Relaxed structures from a DFT study of these cases:
- a 2-atom Rh cluster on bare NiAl(110)
- a single Rh adatom on bare NiAl(110)
- a 3-atom Rh cluster on bare NiAl(110)
- a 4-atom Rh cluster on bare NiAl(110)
- a 5-atom Rh cluster on bare NiAl(110)
- a 6-atom Rh cluster on bare NiAl(110)

They can include metastable forms and reference structures, such as a clean host or a free molecule. Learned potentials proposed many of the starting structures, and made any amorphous part.

A slab (Al32Ni32Rh6, net moment 4.1 μB), relaxed in r2SCAN+rVV10 with the first 32 atoms held:
70
Lattice="11.4299 0 0 -5.7149 8.0822 0 0 0 24.6" pbc="T T F"
Al 1.429 0 2
Al 4.286 0 2
Al 7.144 0 2
Al 10.001 0 2
Ni 0 2.021 2
Ni 2.858 2.021 2
Ni 5.715 2.021 2
Ni 8.572 2.021 2
Al -1.429 4.041 2
Al 1.429 4.041 2
Al 4.286 4.041 2
Al 7.144 4.041 2
Ni -2.858 6.062 2
Ni 0 6.062 2
Ni 2.858 6.062 2
Ni 5.715 6.062 2
Ni 0 0 4.021
Ni 2.858 0 4.021
Ni 5.715 0 4.021
Ni 8.572 0 4.021
Al -1.429 2.021 4.021
Al 1.429 2.021 4.021
Al 4.286 2.021 4.021
Al 7.144 2.021 4.021
Ni -2.858 4.041 4.021
Ni 0 4.041 4.021
Ni 2.858 4.041 4.021
Ni 5.715 4.041 4.021
Al -4.286 6.062 4.021
Al -1.429 6.062 4.021
Al 1.429 6.062 4.021
Al 4.286 6.062 4.021
Al 7.142 0.016 6.048
Al 10.003 0.017 6.047
Ni 2.858 1.992 6.022
Al -1.369 4.027 6.034
Al 1.44 4.028 6.037
Al 4.275 4.028 6.037
Al 7.084 4.027 6.033
Ni -2.857 6.031 5.993
Ni 0.038 6.067 5.979
Ni 2.857 6.079 6.039
Ni 5.678 6.067 5.979
Al -4.288 8.074 6.048
Al -1.426 8.073 6.048
Ni 0.012 2.012 6.09
Ni 5.703 2.012 6.089
Ni 8.573 2.051 6.053
Ni -2.859 4.124 7.842
Ni 2.858 3.986 7.949
Al -1.366 6.057 7.97
Al 7.081 6.058 7.97
Ni 2.858 8.048 7.984
Ni -2.858 8.061 8.003
Ni 0.012 8.062 8.004
Ni 5.703 8.062 8.002
Ni 0.163 3.987 8.09
Ni 5.554 3.987 8.089
Al 1.484 6.053 8.12
Al 4.232 6.053 8.121
Al -1.391 2.002 8.16
Al 1.462 1.958 8.174
Al 4.253 1.958 8.174
Al 7.106 2.002 8.159
Rh -2.858 5.992 9.826
Rh -1.561 3.73 9.923
Rh 7.276 3.73 9.923
Rh -0.074 5.822 9.921
Rh 5.789 5.821 9.922
Rh 8.572 1.435 9.985

A slab (Al32Ni32Rh6, net moment 5.2 μB), relaxed in r2SCAN+rVV10 with the first 32 atoms held:
70
Lattice="11.4299 0 0 -5.7149 8.0822 0 0 0 24.6" pbc="T T F"
Al 1.429 0 2
Al 4.286 0 2
Al 7.144 0 2
Al 10.001 0 2
Ni 0 2.021 2
Ni 2.858 2.021 2
Ni 5.715 2.021 2
Ni 8.572 2.021 2
Al -1.429 4.041 2
Al 1.429 4.041 2
Al 4.286 4.041 2
Al 7.144 4.041 2
Ni -2.858 6.062 2
Ni 0 6.062 2
Ni 2.858 6.062 2
Ni 5.715 6.062 2
Ni 0 0 4.021
Ni 2.858 0 4.021
Ni 5.715 0 4.021
Ni 8.572 0 4.021
Al -1.429 2.021 4.021
Al 1.429 2.021 4.021
Al 4.286 2.021 4.021
Al 7.144 2.021 4.021
Ni -2.858 4.041 4.021
Ni 0 4.041 4.021
Ni 2.858 4.041 4.021
Ni 5.715 4.041 4.021
Al -4.286 6.062 4.021
Al -1.429 6.062 4.021
Al 1.429 6.062 4.021
Al 4.286 6.062 4.021
Al 1.425 0.005 6.045
Al 10.003 0.017 6.047
Ni 5.675 2.023 6
Ni 8.589 2.04 6.024
Al 1.475 4.041 5.992
Al 4.253 4.041 5.989
Al 7.149 4.041 6.007
Ni -2.841 6.043 6.024
Ni 5.675 6.059 6
Al -1.427 8.065 6.048
Al 1.425 8.078 6.044
Ni 0.007 2.033 6.052
Ni 2.873 1.994 6.052
Al -1.437 4.041 6.119
Ni 0.007 6.049 6.053
Ni 2.873 6.089 6.053
Ni 5.635 4.041 7.85
Ni 8.592 0.008 7.998
Ni -0.025 0.051 7.978
Al 7.066 1.942 7.97
Ni 0.257 4.043 7.953
Ni 2.894 4.042 7.95
Al 7.066 6.141 7.972
Ni -0.025 8.032 7.978
Ni -2.839 8.074 7.999
Al -1.356 2.112 8.133
Al -1.356 5.97 8.134
Al 1.478 1.996 8.174
Al 4.258 1.98 8.233
Ni 8.296 4.041 8.156
Al 1.479 6.089 8.177
Al 4.26 6.103 8.233
Rh 8.458 1.914 9.888
Rh 5.933 2.743 9.911
Rh -1.348 4.037 9.852
Rh 5.933 5.337 9.912
Rh -2.971 6.162 9.889
Rh 7.884 4.038 11.184

A slab (Al32Ni32Rh6, net moment 6 μB), relaxed in r2SCAN+rVV10 with the first 32 atoms held:
70
Lattice="11.4299 0 0 -5.7149 8.0822 0 0 0 24.6" pbc="T T F"
Al 1.429 0 2
Al 4.286 0 2
Al 7.144 0 2
Al 10.001 0 2
Ni 0 2.021 2
Ni 2.858 2.021 2
Ni 5.715 2.021 2
Ni 8.572 2.021 2
Al -1.429 4.041 2
Al 1.429 4.041 2
Al 4.286 4.041 2
Al 7.144 4.041 2
Ni -2.858 6.062 2
Ni 0 6.062 2
Ni 2.858 6.062 2
Ni 5.715 6.062 2
Ni 0 0 4.021
Ni 2.858 0 4.021
Ni 5.715 0 4.021
Ni 8.572 0 4.021
Al -1.429 2.021 4.021
Al 1.429 2.021 4.021
Al 4.286 2.021 4.021
Al 7.144 2.021 4.021
Ni -2.858 4.041 4.021
Ni 0 4.041 4.021
Ni 2.858 4.041 4.021
Ni 5.715 4.041 4.021
Al -4.286 6.062 4.021
Al -1.429 6.062 4.021
Al 1.429 6.062 4.021
Al 4.286 6.062 4.021
Ni 2.896 2.021 6.006
Ni 5.662 2.021 5.984
Ni 8.583 2.022 6.048
Al 1.463 4.046 6.035
Al 4.287 4.078 6.024
Al 7.082 4.05 5.955
Al -1.427 8.046 6.023
Al -4.251 8.078 6.035
Al 1.366 8.074 5.957
Al 10.036 0.018 6.088
Ni 0.026 2.021 6.059
Al -1.394 4.025 6.093
Ni -2.85 6.03 6.063
Ni 0 6.023 6.068
Ni 2.863 6.094 6.062
Ni 5.715 6.101 6.066
Ni 8.364 4.107 7.842
Ni 2.659 8.023 7.836
Al 7.04 2.02 7.966
Ni 2.939 4.088 7.952
Ni 5.683 4.11 7.97
Ni -2.774 8.038 7.951
Ni -0.033 8.015 7.97
Ni 0.22 0.044 8.066
Al 1.635 2.021 8.103
Ni 0.227 4.002 8.072
Al 4.345 2.022 8.161
Al 9.886 2.02 8.163
Al -1.399 5.99 8.233
Al 4.315 6.133 8.232
Al 1.427 6.044 8.262
Al -4.291 6.088 8.255
Rh 9.832 0.072 9.782
Rh -1.601 3.962 9.777
Rh 7.331 0.697 9.939
Rh 0.084 2.016 9.912
Rh 7.33 3.338 9.94
Rh 9.094 2.016 11.279

A slab (Al32Ni32Rh6, net moment 1.5 μB), relaxed in RPBE with the first 32 atoms held:
70
Lattice="11.4299 0 0 -5.7149 8.0822 0 0 0 24.6" pbc="T T F"
Al 1.429 0 2
Al 4.286 0 2
Al 7.144 0 2
Al 10.001 0 2
Ni 0 2.021 2
Ni 2.858 2.021 2
Ni 5.715 2.021 2
Ni 8.572 2.021 2
Al -1.429 4.041 2
Al 1.429 4.041 2
Al 4.286 4.041 2
Al 7.144 4.041 2
Ni -2.858 6.062 2
Ni 0 6.062 2
Ni 2.858 6.062 2
Ni 5.715 6.062 2
Ni 0 0 4.021
Ni 2.858 0 4.021
Ni 5.715 0 4.021
Ni 8.572 0 4.021
Al -1.429 2.021 4.021
Al 1.429 2.021 4.021
Al 4.286 2.021 4.021
Al 7.144 2.021 4.021
Ni -2.858 4.041 4.021
Ni 0 4.041 4.021
Ni 2.858 4.041 4.021
Ni 5.715 4.041 4.021
Al -4.286 6.062 4.021
Al -1.429 6.062 4.021
Al 1.429 6.062 4.021
Al 4.286 6.062 4.021
Ni 0.029 6.069 6.049
Ni 5.686 6.07 6.049
Al 7.139 0.023 6.124
Al 10.005 0.023 6.124
Ni 2.858 1.999 6.084
Ni 8.572 2.048 6.139
Al -1.381 4.031 6.108
Al 1.438 4.033 6.109
Al 4.277 4.033 6.109
Al 7.096 4.031 6.108
Ni -2.857 6.038 6.07
Ni 2.857 6.085 6.105
Al -4.286 8.076 6.131
Al -1.428 8.076 6.131
Ni 0.011 2.016 6.175
Ni 5.704 2.016 6.176
Ni -2.858 4.107 7.993
Ni 2.858 3.99 8.082
Al -1.366 6.05 8.129
Al 7.081 6.051 8.129
Ni 2.858 8.067 8.123
Ni 0.159 3.998 8.215
Ni 5.557 3.998 8.215
Al 1.489 6.061 8.247
Al 4.226 6.061 8.248
Ni -2.857 8.078 8.163
Ni 0.014 8.077 8.155
Ni 5.7 8.077 8.154
Al -1.392 2.024 8.341
Al 1.459 1.968 8.327
Al 4.256 1.968 8.327
Al 7.107 2.023 8.341
Rh -2.857 6.076 10.017
Rh -1.554 3.752 10.14
Rh 7.268 3.751 10.141
Rh -0.027 5.862 10.107
Rh 5.742 5.862 10.107
Rh 8.573 1.433 10.21

A slab (Al32Ni32Rh6, net moment 2.8 μB), relaxed in RPBE with the first 32 atoms held:
70
Lattice="11.4299 0 0 -5.7149 8.0822 0 0 0 24.6" pbc="T T F"
Al 1.429 0 2
Al 4.286 0 2
Al 7.144 0 2
Al 10.001 0 2
Ni 0 2.021 2
Ni 2.858 2.021 2
Ni 5.715 2.021 2
Ni 8.572 2.021 2
Al -1.429 4.041 2
Al 1.429 4.041 2
Al 4.286 4.041 2
Al 7.144 4.041 2
Ni -2.858 6.062 2
Ni 0 6.062 2
Ni 2.858 6.062 2
Ni 5.715 6.062 2
Ni 0 0 4.021
Ni 2.858 0 4.021
Ni 5.715 0 4.021
Ni 8.572 0 4.021
Al -1.429 2.021 4.021
Al 1.429 2.021 4.021
Al 4.286 2.021 4.021
Al 7.144 2.021 4.021
Ni -2.858 4.041 4.021
Ni 0 4.041 4.021
Ni 2.858 4.041 4.021
Ni 5.715 4.041 4.021
Al -4.286 6.062 4.021
Al -1.429 6.062 4.021
Al 1.429 6.062 4.021
Al 4.286 6.062 4.021
Al 1.422 0.005 6.129
Al 10.003 0.016 6.122
Ni -0.001 2.035 6.126
Ni 2.875 1.994 6.124
Ni 5.687 2.023 6.08
Ni 8.58 2.034 6.095
Al 1.473 4.042 6.051
Al 4.261 4.041 6.061
Al 7.151 4.042 6.101
Ni -2.85 6.049 6.095
Ni -0.001 6.048 6.127
Ni 2.875 6.089 6.124
Ni 5.687 6.06 6.08
Al -1.427 8.067 6.123
Al 1.422 8.078 6.129
Al -1.444 4.042 6.188
Ni 5.626 4.041 7.993
Ni 2.886 0 8.146
Ni 8.602 0.001 8.146
Ni 11.387 0.057 8.13
Al 7.076 1.943 8.138
Ni 0.257 4.042 8.069
Ni 2.889 4.042 8.078
Al 7.076 6.14 8.139
Ni -0.043 8.026 8.131
Al 1.476 1.996 8.318
Al -1.363 2.14 8.287
Ni 8.304 4.042 8.331
Al -1.363 5.943 8.287
Al 1.476 6.088 8.319
Al 4.253 1.993 8.412
Al 4.253 6.09 8.412
Rh 8.498 1.884 10.091
Rh 5.921 2.726 10.108
Rh -1.285 4.041 10.071
Rh 5.921 5.357 10.108
Rh -2.931 6.197 10.091
Rh 7.899 4.041 11.398
